Relaxed structures from a DFT study of the (021) twin boundary in C54 TiSi2

They can include metastable forms and reference structures, such as a clean host or a free molecule. Learned potentials proposed many of the starting structures, and made any amorphous part.

One form of the boundary (56 Si and 28 Ti atoms), relaxed in r2SCAN:
84
Lattice="4.7789 0 0 -2.3894 9.4626 0 0 0 26.4617" pbc="T T T"
Ti -1.202 5.685 0.169
Si -0.002 3.456 0.437
Si 3.586 1.275 0.814
Ti 2.396 8.509 1.082
Si 1.19 6.282 1.371
Si 2.376 4.09 1.736
Ti 1.197 1.85 2.013
Si 0.003 9.073 2.27
Si -1.21 6.903 2.654
Ti -0.035 4.678 2.924
Si 3.592 2.419 3.222
Si -0.003 0.278 3.567
Ti 1.197 7.538 3.95
Si 2.345 5.238 4.186
Si 1.218 3.072 4.338
Ti 2.399 0.786 4.804
Si -1.213 7.99 4.95
Si -0.041 5.847 5.358
Ti 3.564 3.557 5.657
Si 1.294 8.696 6.447
Si 1.055 2.386 6.56
Ti 2.327 6.3 6.705
Si 1.309 0.037 7.015
Si 0.114 4.768 7.466
Ti 3.522 1.569 7.776
Si -0.14 7.118 7.922
Si 2.489 3.965 8.035
Ti 2.369 8.288 8.825
Si 1.154 1.116 9.123
Si -0.018 3.258 9.531
Ti 1.204 5.517 9.678
Si 0.024 7.803 10.144
Si 3.54 0.507 10.296
Ti 2.392 2.806 10.532
Si -1.198 5.01 10.915
Si 2.397 7.151 11.259
Ti -1.23 9.409 11.557
Si -0.015 2.172 11.828
Si 1.198 4.342 12.212
Ti 0.002 6.581 12.468
Si 1.181 8.821 12.746
Si 2.385 1.55 13.111
Ti 3.591 3.778 13.399
Si 2.391 6.007 13.668
Si -1.196 8.187 14.045
Ti -0.007 0.953 14.313
Si 1.2 3.181 14.602
Si 0.014 5.373 14.966
Ti 1.193 7.613 15.244
Si 2.387 0.389 15.501
Si 3.599 2.559 15.885
Ti 2.424 4.785 16.155
Si -1.202 7.043 16.453
Si 2.393 9.184 16.798
Ti 1.192 1.925 17.181
Si 0.044 4.224 17.417
Si 1.171 6.391 17.569
Ti -0.01 8.677 18.035
Si 3.602 1.473 18.181
Si 2.43 3.615 18.589
Ti -1.175 5.906 18.887
Si 1.095 0.766 19.678
Si 1.335 7.076 19.791
Ti 0.063 3.162 19.936
Si 1.081 9.426 20.246
Si 2.276 4.694 20.697
Ti -1.132 7.894 21.007
Si 2.529 2.345 21.153
Si -0.099 5.498 21.265
Ti 0.02 1.174 22.056
Si 1.236 8.347 22.354
Si 2.408 6.204 22.762
Ti 1.185 3.946 22.909
Si 2.366 1.659 23.375
Si -1.151 8.956 23.527
Ti -0.003 6.656 23.762
Si 3.588 4.453 24.146
Si -0.008 2.312 24.49
Ti 3.619 0.054 24.788
Si 2.405 7.291 25.059
Si 1.192 5.12 25.443
Ti 2.387 2.882 25.699
Si 1.209 0.642 25.977
Si 0.005 7.912 26.341

One form of the boundary (112 Si and 56 Ti atoms), relaxed in r2SCAN:
168
Lattice="9.5577 0 0 2.3894 9.4626 0 0 0 26.5107" pbc="T T T"
Si 9.535 5.992 0.146
Si 4.751 6.005 0.163
Ti 1.175 3.759 0.413
Ti 5.953 3.772 0.432
Si 4.742 1.544 0.713
Si 9.523 1.538 0.717
Si 3.535 8.815 1.078
Si 8.316 8.816 1.07
Ti 2.36 6.587 1.348
Ti 7.149 6.567 1.352
Si 3.558 4.344 1.618
Si 8.346 4.331 1.628
Si 2.354 2.17 2.005
Si 7.133 2.172 2.005
Ti 5.907 9.389 2.274
Ti 10.697 9.4 2.273
Si 9.538 7.151 2.511
Si 4.745 7.13 2.556
Si 5.957 5.017 2.946
Si 10.747 4.982 2.934
Ti 4.752 2.81 3.297
Ti 9.531 2.775 3.296
Si 1.142 0.512 3.536
Si 5.884 0.523 3.489
Si 7.189 7.784 3.674
Si 2.422 7.835 3.778
Ti 3.537 5.515 4.147
Ti 8.415 5.488 4.168
Si 2.347 3.215 4.314
Si 7.121 3.247 4.322
Si 3.527 1.105 4.699
Si 8.291 1.107 4.711
Ti 4.78 8.297 4.986
Ti 9.442 8.368 4.982
Si 10.77 6.287 5.061
Si 4.867 3.969 5.797
Si 9.639 3.894 5.857
Si 7.034 7.134 5.899
Ti 1.113 1.503 6.088
Ti 5.88 1.537 6.059
Si 7.283 4.813 6.38
Si 2.569 4.893 6.428
Si 10.888 9.423 6.803
Si 3.635 0.084 6.865
Ti 4.799 6.296 7.156
Ti 9.477 6.256 7.198
Si 8.195 2.316 7.295
Si 3.423 2.433 7.279
Si 3.718 8.643 7.381
Si 8.452 8.685 7.395
Ti 1.19 3.552 8.186
Ti 5.968 3.561 8.175
Si 7.148 5.843 8.515
Si 2.387 5.862 8.514
Si 5.984 8.012 8.893
Si 10.773 7.986 8.855
Ti 4.823 0.81 9.045
Ti 9.604 0.783 9.036
Si 3.625 3.075 9.507
Si 8.402 3.065 9.5
Si 4.761 5.245 9.664
Si 9.544 5.225 9.695
Ti 3.623 7.55 9.903
Ti 8.403 7.544 9.884
Si 2.417 0.288 10.283
Si 7.195 0.281 10.286
Si 1.227 2.428 10.617
Si 6.012 2.43 10.623
Ti 2.381 4.691 10.918
Ti 7.162 4.68 10.929
Si 5.987 6.906 11.195
Si 10.768 6.921 11.191
Si 2.427 9.081 11.579
Si 7.203 9.079 11.572
Ti 3.618 1.856 11.832
Ti 8.395 1.856 11.835
Si 4.795 4.098 12.114
Si 9.573 4.091 12.116
Si 3.607 6.291 12.474
Si 8.384 6.289 12.476
Ti 4.819 8.516 12.763
Ti 9.595 8.515 12.771
Si 1.233 1.279 13.033
Si 6.005 1.282 13.032
Si 2.413 3.471 13.401
Si 7.196 3.458 13.418
Ti 5.994 5.69 13.688
Ti 10.772 5.704 13.669
Si 2.424 7.924 13.972
Si 7.205 7.919 13.968
Si 3.631 0.647 14.325
Si 8.412 0.648 14.333
Ti 4.798 2.896 14.607
Ti 9.587 2.876 14.603
Si 3.601 5.131 14.883
Si 8.389 5.118 14.874
Si 4.814 7.29 15.26
Si 9.593 7.293 15.26
Ti 1.25 0.063 15.528
Ti 6.04 0.074 15.53
Si 2.409 2.312 15.766
Si 7.202 2.333 15.811
Si 5.99 4.445 16.202
Si 1.2 4.481 16.189
Ti 2.416 6.688 16.552
Ti 7.196 6.653 16.553
Si 6.064 8.94 16.745
Si 10.805 8.951 16.791
Si 4.759 1.679 16.93
Si 9.526 1.627 17.034
Ti 8.411 3.947 17.402
Ti 3.532 3.975 17.423
Si 4.826 6.215 17.577
Si 9.6 6.248 17.569
Si 3.656 8.355 17.966
Si 8.42 8.358 17.954
Ti 2.505 1.095 18.238
Ti 7.167 1.165 18.242
Si 1.178 3.176 18.317
Si 7.08 5.493 19.052
Si 2.308 5.568 19.112
Si 4.914 2.329 19.155
Ti 6.067 7.925 19.314
Ti 10.834 7.96 19.343
Si 4.664 4.65 19.635
Si 9.378 4.569 19.684
Si 1.059 0.04 20.058
Si 8.312 9.379 20.12
Ti 7.148 3.167 20.412
Ti 2.47 3.207 20.453
Si 8.524 7.03 20.534
Si 8.229 0.819 20.636
Si 3.752 7.147 20.55
Si 3.496 0.777 20.65
Ti 5.979 5.902 21.43
Ti 10.757 5.91 21.441
Si 4.799 3.619 21.77
Si 9.56 3.6 21.769
Si 1.174 1.476 22.11
Si 5.963 1.451 22.148
Ti 2.343 8.68 22.292
Ti 7.124 8.653 22.3
Si 3.545 6.398 22.756
Si 8.322 6.387 22.762
Si 7.186 4.218 22.919
Si 2.403 4.238 22.95
Ti 3.544 1.918 23.139
Ti 8.324 1.913 23.158
Si 4.752 9.181 23.541
Si 9.53 9.174 23.538
Si 5.935 7.033 23.878
Si 10.72 7.035 23.873
Ti 4.785 4.783 24.184
Ti 9.566 4.772 24.173
Si 1.18 2.542 24.446
Si 5.961 2.557 24.451
Si 4.744 0.384 24.828
Si 9.52 0.381 24.834
Ti 3.552 7.607 25.091
Ti 8.329 7.607 25.087
Si 2.374 5.372 25.371
Si 7.152 5.364 25.369
Si 3.563 3.174 25.732
Si 8.34 3.172 25.729
Ti 2.352 0.947 26.026
Ti 7.128 0.946 26.018
Si 5.942 8.18 26.287
Si 10.714 8.184 26.288

One form of the boundary (52 Si and 26 Ti atoms), relaxed in r2SCAN:
78
Lattice="4.7789 0 0 -2.3894 9.4626 0 0 0 24.394" pbc="T T T"
Ti -0.591 7.526 0.031
Si 0.597 5.277 0.275
Si -0.631 3.149 0.726
Ti 0.565 0.907 0.998
Si 1.797 8.126 1.198
Si 2.96 5.884 1.504
Ti 1.729 3.717 1.98
Si 2.965 1.5 2.182
Si -0.576 8.744 2.499
Ti 0.609 6.5 2.764
Si -0.669 4.319 3.108
Si 0.486 2.159 3.623
Si 3.025 6.94 3.735
Ti 1.799 9.292 3.711
Si 1.822 0.478 4.666
Ti 2.903 2.746 4.726
Si 1.723 5.046 4.712
Si 0.873 7.427 5.13
Si 0.376 3.355 5.829
Ti -0.678 5.696 5.819
Si -1.707 8.208 5.869
Ti 0.583 9.228 6.82
Si 1.877 2.017 7.072
Si 2.897 4.16 7.322
Ti 1.782 6.549 7.567
Si -1.822 8.779 8.127
Si 4.205 1.446 8.354
Ti 0.583 3.75 8.51
Si -0.574 6.051 8.628
Si 0.608 8.096 9.251
Ti 1.821 0.926 9.495
Si 2.98 3.186 9.661
Si 1.789 5.35 10.058
Ti -1.762 7.526 10.412
Si 4.21 0.318 10.692
Si 0.591 2.543 11.009
Ti -0.601 4.775 11.227
Si 0.626 6.95 11.639
Si -0.569 9.139 11.992
Ti 2.98 1.936 12.228
Si 1.792 4.186 12.472
Si 3.021 6.313 12.923
Ti 1.825 8.555 13.195
Si 0.593 1.337 13.395
Si -0.57 3.578 13.701
Ti 0.66 5.745 14.177
Si -0.575 7.962 14.379
Si 2.966 0.719 14.696
Ti 1.78 2.962 14.961
Si 3.059 5.143 15.304
Si 1.904 7.304 15.82
Ti 0.59 0.171 15.908
Si -0.635 2.522 15.932
Si 0.666 4.416 16.909
Ti -0.513 6.716 16.923
Si 0.568 8.984 16.863
Si 1.516 2.035 17.327
Ti 3.067 3.767 18.016
Si 2.013 6.107 18.026
Si 4.097 1.255 18.066
Ti 1.806 0.235 19.017
Si 0.512 7.446 19.269
Si -0.508 5.303 19.519
Ti 0.608 2.914 19.764
Si 4.212 0.683 20.324
Si -1.815 8.016 20.551
Ti 1.807 5.713 20.707
Si 2.963 3.412 20.825
Si 1.782 1.366 21.448
Ti 0.568 8.537 21.692
Si -0.591 6.277 21.858
Si 0.601 4.113 22.255
Ti 4.152 1.937 22.609
Si -1.821 9.144 22.889
Si 1.799 6.919 23.206
Ti 2.99 4.688 23.424
Si 1.763 2.512 23.836
Si 2.958 0.324 24.189

One form of the boundary (56 Si and 28 Ti atoms), relaxed in r2SCAN:
84
Lattice="4.7789 0 0 -2.3894 9.4626 0 0 0 26.5819" pbc="T T T"
Si -0.068 6.014 0.171
Ti 3.514 3.786 0.432
Si -0.048 1.564 0.732
Si 1.15 8.827 1.089
Ti 2.324 6.59 1.368
Si 1.126 4.351 1.629
Si 2.349 2.188 2.013
Ti -1.213 9.421 2.28
Si -0.065 7.165 2.587
Si -1.254 5.018 2.913
Ti -0.072 2.822 3.314
Si 3.577 0.498 3.51
Si 2.33 7.798 3.706
Ti 1.112 5.536 4.162
Si 2.347 3.284 4.346
Si 1.191 1.133 4.67
Ti -0.014 8.287 5.031
Si -0.139 3.913 5.829
Si 2.571 7.081 5.914
Ti 3.599 1.526 6.001
Si 2.277 4.731 6.386
Si 1.035 0.212 6.778
Ti 0.095 6.213 7.139
Si 1.137 8.623 7.357
Si 2.393 1.551 8.178
Ti 3.679 3.65 8.256
Si 2.463 5.831 8.523
Si -1.123 7.939 8.893
Ti 0.01 0.769 9.062
Si 1.176 3.087 9.471
Si 0.094 5.265 9.735
Ti 1.25 7.52 9.933
Si 2.41 0.245 10.307
Si 3.638 2.402 10.733
Ti 2.475 4.657 10.956
Si -1.137 6.906 11.227
Si 2.435 9.066 11.612
Ti 1.245 1.845 11.893
Si 0.081 4.085 12.161
Si 1.262 6.268 12.521
Ti 0.047 8.485 12.825
Si 3.635 1.261 13.089
Si 2.457 3.449 13.462
Ti -1.125 5.677 13.723
Si 2.438 7.899 14.023
Si 1.239 0.635 14.38
Ti 0.065 2.873 14.659
Si 1.263 5.112 14.92
Si 0.04 7.275 15.304
Ti 3.602 0.042 15.571
Si 2.455 2.298 15.878
Si 3.643 4.445 16.204
Ti 2.462 6.641 16.605
Si -1.187 8.964 16.801
Si 0.059 1.665 16.997
Ti 1.277 3.927 17.453
Si 0.042 6.179 17.637
Si 1.198 8.329 17.961
Ti 2.403 1.176 18.322
Si 2.529 5.55 19.12
Si -0.181 2.382 19.205
Ti -1.209 7.937 19.292
Si 0.113 4.732 19.677
Si 1.355 9.251 20.069
Ti 2.294 3.249 20.43
Si 1.253 0.84 20.648
Ti -1.29 5.813 21.547
Si -0.003 7.911 21.469
Si -0.074 3.631 21.814
Si 3.512 1.523 22.184
Ti 2.379 8.694 22.353
Si 1.214 6.375 22.762
Si 2.295 4.198 23.026
Ti 1.14 1.943 23.224
Si -0.021 9.218 23.598
Si -1.249 7.061 24.024
Ti -0.086 4.805 24.247
Si 3.527 2.557 24.518
Si -0.045 0.397 24.903
Ti 1.144 7.618 25.184
Si 2.309 5.378 25.452
Si 1.127 3.195 25.812
Ti 2.343 0.977 26.116
Si -1.246 8.201 26.38

One form of the boundary (116 Si and 58 Ti atoms), relaxed in r2SCAN:
174
Lattice="9.5577 0 0 2.3894 9.4626 0 0 0 26.8453" pbc="T T T"
Si 4.794 5.983 0.208
Si 9.567 5.958 0.174
Ti 1.207 3.718 0.436
Ti 5.981 3.747 0.475
Si 9.556 1.499 0.737
Si 4.788 1.515 0.756
Si 3.587 8.779 1.114
Si 8.354 8.794 1.109
Ti 2.403 6.562 1.385
Ti 7.183 6.552 1.421
Si 8.365 4.304 1.641
Si 3.611 4.321 1.665
Si 7.158 2.131 2.036
Si 2.406 2.149 2.051
Ti 5.963 9.368 2.314
Ti 10.739 9.374 2.303
Si 9.558 7.133 2.545
Si 4.786 7.118 2.655
Si 10.776 4.889 2.833
Si 5.966 5.002 3.019
Ti 9.576 2.737 3.281
Ti 4.79 2.78 3.365
Si 1.217 0.515 3.548
Si 5.953 0.486 3.548
Si 2.477 7.847 3.781
Si 7.192 7.783 3.792
Ti 8.377 5.506 4.194
Si 7.219 3.193 4.304
Ti 3.554 5.493 4.274
Si 2.336 3.214 4.371
Si 3.576 1.068 4.716
Si 8.386 1.109 4.776
Si 10.631 6.099 4.867
Ti 4.772 8.31 5.107
Ti 9.56 8.353 5.089
Si 5.442 4.234 5.678
Si 9.749 3.979 5.813
Si 6.958 7.155 6.029
Ti 1.115 1.529 6.066
Ti 6.035 1.561 6.067
Si 2.52 7.464 6.149
Si 7.562 4.863 6.594
Si 2.412 5.095 6.609
Ti 3.58 2.917 6.677
Si 8.481 0.047 6.942
Si 3.735 0.201 6.855
Si 8.424 2.589 7.178
Ti 4.738 6.224 7.338
Ti 9.604 6.397 7.328
Si 8.367 8.674 7.43
Si 3.864 8.719 7.625
Ti 1.128 3.721 8.32
Ti 6.004 3.687 8.28
Si 2.31 1.524 8.354
Si 7.005 1.343 8.498
Si 7.185 5.903 8.678
Si 2.368 5.928 8.788
Ti 9.533 0.841 9.15
Si 5.951 7.967 9.094
Si 10.743 8.012 9.089
Ti 4.712 0.829 9.171
Si 3.635 3.251 9.387
Si 8.394 3.175 9.57
Si 4.807 5.297 9.915
Si 9.532 5.324 9.906
Ti 8.358 7.567 10.112
Ti 3.595 7.554 10.153
Si 2.385 0.28 10.495
Si 7.165 0.234 10.613
Si 1.189 2.462 10.833
Si 5.943 2.465 10.84
Ti 2.387 4.691 11.111
Ti 7.158 4.699 11.12
Si 5.982 6.939 11.407
Si 10.753 6.941 11.408
Si 2.391 9.117 11.795
Si 7.154 9.116 11.783
Ti 3.577 1.91 11.995
Ti 8.359 1.904 12.034
Si 4.766 4.13 12.315
Si 9.542 4.132 12.302
Si 3.583 6.3 12.69
Si 8.345 6.301 12.704
Ti 4.777 8.53 12.98
Ti 9.548 8.522 13.006
Si 1.204 1.313 13.233
Si 5.962 1.312 13.242
Si 2.38 3.504 13.597
Si 7.153 3.48 13.631
Ti 5.966 5.716 13.897
Ti 10.74 5.744 13.858
Si 7.159 7.948 14.179
Si 2.391 7.964 14.159
Si 3.593 0.669 14.532
Si 8.36 0.683 14.537
Ti 4.765 2.91 14.844
Ti 9.544 2.901 14.807
Si 8.336 5.142 15.088
Si 3.583 5.159 15.064
Si 4.789 7.332 15.459
Si 9.541 7.314 15.474
Ti 1.208 0.089 15.726
Ti 5.985 0.094 15.737
Si 2.389 2.329 15.967
Si 7.161 2.345 16.078
Si 1.171 4.574 16.256
Si 5.981 4.461 16.442
Ti 2.372 6.726 16.703
Ti 7.157 6.682 16.788
Si 10.73 8.948 16.971
Si 5.994 8.976 16.97
Si 9.47 1.615 17.203
Si 4.755 1.68 17.214
Ti 3.57 3.957 17.617
Ti 8.393 3.97 17.697
Si 4.728 6.27 17.726
Si 9.611 6.249 17.794
Si 8.371 8.394 18.139
Si 3.561 8.353 18.199
Si 1.316 3.364 18.29
Ti 2.387 1.109 18.512
Ti 7.175 1.153 18.53
Si 6.505 5.229 19.101
Si 2.198 5.483 19.236
Si 4.989 2.307 19.451
Ti 5.912 7.901 19.49
Ti 10.832 7.933 19.489
Si 9.428 1.999 19.571
Si 9.536 4.367 20.032
Si 4.386 4.599 20.017
Ti 8.367 6.546 20.099
Si 8.212 9.262 20.277
Si 3.466 9.416 20.364
Si 3.523 6.874 20.601
Ti 2.343 3.066 20.75
Ti 7.209 3.238 20.761
Si 3.58 0.789 20.852
Si 8.083 0.744 21.048
Ti 10.82 5.742 21.742
Ti 5.943 5.776 21.702
Si 9.637 7.939 21.777
Si 4.942 8.119 21.921
Si 4.762 3.559 22.101
Si 9.579 3.535 22.211
Si 1.205 1.451 22.511
Si 5.997 1.496 22.517
Ti 2.414 8.622 22.572
Ti 7.235 8.633 22.593
Si 8.312 6.212 22.81
Si 3.553 6.288 22.992
Si 2.415 4.138 23.329
Si 7.14 4.165 23.337
Ti 3.589 1.895 23.535
Ti 8.353 1.909 23.576
Si 9.563 9.183 23.917
Si 4.782 9.229 24.035
Si 6.004 6.998 24.262
Si 10.759 7 24.255
Ti 4.789 4.763 24.543
Ti 9.56 4.772 24.534
Si 1.194 2.521 24.831
Si 5.965 2.523 24.829
Si 4.793 0.347 25.206
Si 9.557 0.346 25.218
Ti 8.37 7.553 25.417
Ti 3.588 7.558 25.457
Si 2.405 5.33 25.724
Si 7.181 5.332 25.738
Si 3.602 3.162 26.127
Si 8.364 3.162 26.113
Ti 2.399 0.941 26.429
Ti 7.171 0.933 26.403
Si 10.744 8.149 26.656
Si 5.986 8.151 26.665

The cleaved cell (52 Si and 26 Ti atoms), relaxed in r2SCAN:
78
Lattice="4.7789 0 0 -2.3894 9.4626 0 0 0 37.394" pbc="T T F"
Si 3.062 4.27 6.707
Ti 1.785 6.457 7.002
Si -1.695 8.527 7.337
Si 4.283 1.425 7.713
Ti 0.62 3.773 7.797
Si -0.646 6.012 8.03
Si 0.624 8.109 8.498
Ti 1.822 0.881 8.75
Si 2.965 3.181 8.874
Si 1.778 5.319 9.421
Ti -1.81 7.511 9.795
Si 4.187 0.31 9.96
Si 0.573 2.538 10.255
Ti -0.627 4.758 10.564
Si 0.594 6.954 10.926
Si -0.595 9.158 11.269
Ti 2.961 1.93 11.499
Si 1.757 4.164 11.8
Si 2.98 6.301 12.246
Ti 1.804 8.555 12.489
Si 0.571 1.33 12.703
Si -0.603 3.567 13.005
Ti 0.629 5.729 13.501
Si -0.604 7.951 13.687
Si 2.938 0.712 13.988
Ti 1.752 2.951 14.267
Si 3.033 5.129 14.631
Si 1.878 7.299 15.129
Ti 0.564 0.167 15.211
Si 4.115 2.512 15.235
Si 0.64 4.417 16.21
Ti -0.54 6.715 16.236
Si 0.541 8.985 16.16
Si 1.486 2.037 16.631
Ti 3.044 3.767 17.313
Si 1.986 6.107 17.337
Si 4.066 1.255 17.371
Ti 1.773 0.229 18.313
Si 0.484 7.445 18.582
Si -0.536 5.307 18.826
Ti 0.584 2.922 19.065
Si 4.185 0.684 19.626
Si -1.842 8.02 19.865
Ti 1.779 5.719 20.016
Si 2.936 3.417 20.129
Si 1.754 1.368 20.747
Ti 0.543 8.543 21.003
Si -0.617 6.281 21.173
Si 0.576 4.118 21.565
Ti 4.127 1.936 21.901
Si -1.849 9.146 22.192
Si 1.77 6.927 22.521
Ti 2.964 4.697 22.734
Si 1.743 2.512 23.121
Si 2.935 0.326 23.496
Ti -0.625 7.534 23.732
Si 0.569 5.29 23.99
Si -0.644 3.139 24.39
Ti 0.554 0.912 24.692
Si 1.77 8.129 24.922
Si 2.947 5.89 25.227
Ti 1.732 3.71 25.636
Si 2.956 1.511 25.877
Si -0.615 8.786 26.234
Ti 0.558 6.524 26.509
Si -0.634 4.291 26.785
Si 0.537 2.137 27.348
Ti 1.775 9.307 27.39
Si 2.948 7.027 27.517
Si 1.747 4.97 28.165
Ti 2.955 2.754 28.408
Si 1.853 0.386 28.618
Si 0.699 7.649 28.966
Ti -0.658 5.611 29.219
Si 0.518 3.319 29.597
Si -1.772 7.975 29.817
Ti 4.298 0.857 29.985
Si 1.908 1.707 30.687

The cleaved cell (52 Si and 26 Ti atoms, net moment 1.1 μB), relaxed in r2SCAN:
78
Lattice="4.7789 0 0 -2.3894 9.4626 0 0 0 37.394" pbc="T T F"
Ti 0.586 9.195 6.914
Si 1.794 1.897 7.115
Si 2.958 4.282 7.404
Ti 1.822 6.577 7.715
Si -1.757 8.804 7.884
Si 4.221 1.459 8.294
Ti 0.618 3.749 8.507
Si -0.568 6.03 8.756
Si 0.619 8.12 9.29
Ti 1.833 0.888 9.579
Si 3.006 3.187 9.666
Si 1.797 5.341 10.14
Ti -1.763 7.562 10.434
Si 4.221 0.338 10.72
Si 0.612 2.559 11.032
Ti -0.592 4.766 11.314
Si 0.635 6.952 11.691
Si -0.567 9.147 12.036
Ti 2.988 1.945 12.261
Si 1.793 4.187 12.543
Si 3.017 6.328 12.97
Ti 1.826 8.563 13.256
Si 0.604 1.342 13.438
Si -0.57 3.577 13.76
Ti 0.656 5.752 14.233
Si -0.577 7.971 14.432
Si 2.966 0.732 14.743
Ti 1.775 2.968 15.022
Si 3.054 5.155 15.351
Si 1.902 7.312 15.872
Ti 0.587 0.181 15.958
Si 4.136 2.53 15.99
Si 0.562 8.993 16.912
Si 0.664 4.427 16.961
Ti -0.516 6.725 16.977
Si 1.508 2.045 17.383
Si 4.094 1.257 18.12
Ti 3.062 3.772 18.079
Si 2.012 6.115 18.082
Ti 1.798 0.237 19.065
Si 0.51 7.45 19.328
Si -0.512 5.309 19.58
Ti 0.605 2.919 19.817
Si 4.209 0.687 20.381
Si -1.816 8.019 20.612
Ti 1.802 5.718 20.764
Si 2.959 3.417 20.878
Si 1.778 1.371 21.502
Ti 0.566 8.541 21.753
Si -0.594 6.284 21.928
Si 0.598 4.114 22.306
Ti 4.149 1.937 22.655
Si -1.825 9.145 22.944
Si 1.79 6.928 23.281
Ti 2.978 4.693 23.482
Si 1.763 2.512 23.879
Si 2.957 0.328 24.246
Ti -0.598 7.54 24.486
Si 0.583 5.282 24.732
Si -0.634 3.131 25.137
Ti 0.573 0.912 25.444
Si 1.781 8.149 25.679
Si 2.966 5.887 25.972
Ti 1.74 3.702 26.393
Si 2.982 1.506 26.663
Si -0.587 8.801 27.029
Ti 0.572 6.51 27.183
Si -0.637 4.302 27.56
Si 0.542 2.146 28.111
Si 2.981 7.02 28.244
Ti 1.805 9.317 28.221
Si 1.702 4.983 28.909
Ti 2.961 2.769 29.184
Si 1.848 0.408 29.383
Si 0.725 7.585 29.651
Ti -0.672 5.588 29.995
Si 0.588 3.314 30.267
Si -1.742 8.051 30.48
